Relaxed surfaces of SbNi3 (Cmcm)

Miller indices refer to the conventional cell with roughly a = 3.8 Å, b = 15.1 Å, c = 3.8 Å. A slab's termination, or an adsorbate's site, needn't be the most stable one. Unless it was free, the lattice is the bulk crystal's, which may come from another functional.

A (010) slab with NH3 added as an adsorbate (H3NNi48Sb16, net moment 12 μB), relaxed in r2SCAN with the first 32 atoms held:
68
Lattice="-7.4483 0 0 -3.7242 -7.444 0 0 0 27.2117" pbc="T T F"
Sb -6.517 -3.722 5.85
Sb -2.793 -3.722 5.85
Sb -6.517 0 5.85
Sb -2.793 0 5.85
Ni -8.379 -5.583 6.154
Ni -4.655 -5.583 6.154
Ni -4.655 -1.861 6.154
Ni -0.931 -1.861 6.154
Ni -6.517 -5.583 7.745
Ni -2.793 -5.583 7.745
Ni -8.379 -3.722 7.726
Ni -4.655 -3.722 7.726
Ni -6.517 -1.861 7.745
Ni -2.793 -1.861 7.745
Ni -4.655 0 7.726
Ni -0.931 0 7.726
Ni -8.379 -5.583 9.316
Ni -4.655 -5.583 9.316
Ni -6.517 -3.722 9.341
Ni -2.793 -3.722 9.341
Ni -4.655 -1.861 9.316
Ni -0.931 -1.861 9.316
Ni -6.517 0 9.341
Ni -2.793 0 9.341
Ni -6.517 -5.583 10.99
Ni -2.793 -5.583 10.99
Ni -6.517 -1.861 10.99
Ni -2.793 -1.861 10.99
Sb -8.379 -3.722 11.16
Sb -4.655 -3.722 11.16
Sb -4.655 0 11.16
Sb -0.931 0 11.16
Sb -10.239 -5.584 13.54
Sb -6.515 -1.86 13.54
Sb -6.515 -5.577 13.564
Sb -2.79 -1.867 13.564
Ni -8.377 -3.722 13.729
Ni -4.652 -3.722 13.729
Ni -4.639 0 13.714
Ni -0.941 0 13.715
Ni -8.386 -5.598 15.372
Ni -4.642 -5.597 15.372
Ni -6.514 -3.695 15.397
Ni -2.79 -3.749 15.397
Ni -8.366 -1.847 15.372
Ni -4.662 -1.846 15.372
Ni -6.514 0 15.367
Ni -2.79 0 15.422
Ni -8.375 -3.723 16.942
Ni -4.651 -3.721 16.942
Ni -10.238 -5.658 17.014
Ni -6.513 -5.563 16.967
Ni -2.789 -1.881 16.967
Ni -6.514 -1.786 17.014
Ni -4.695 0 17.003
Ni -0.883 0 17
Ni -2.789 -3.777 18.53
Ni -6.513 -3.667 18.53
Ni -2.785 0 18.54
Sb -8.325 -5.553 18.83
Sb -4.7 -5.549 18.83
Sb -4.601 -1.891 18.83
Sb -0.976 -1.895 18.83
Ni -6.514 0 18.868
N -6.563 0 20.92
H -9.824 -6.625 21.3
H -6.1 -0.819 21.3
H -0.071 0 21.261
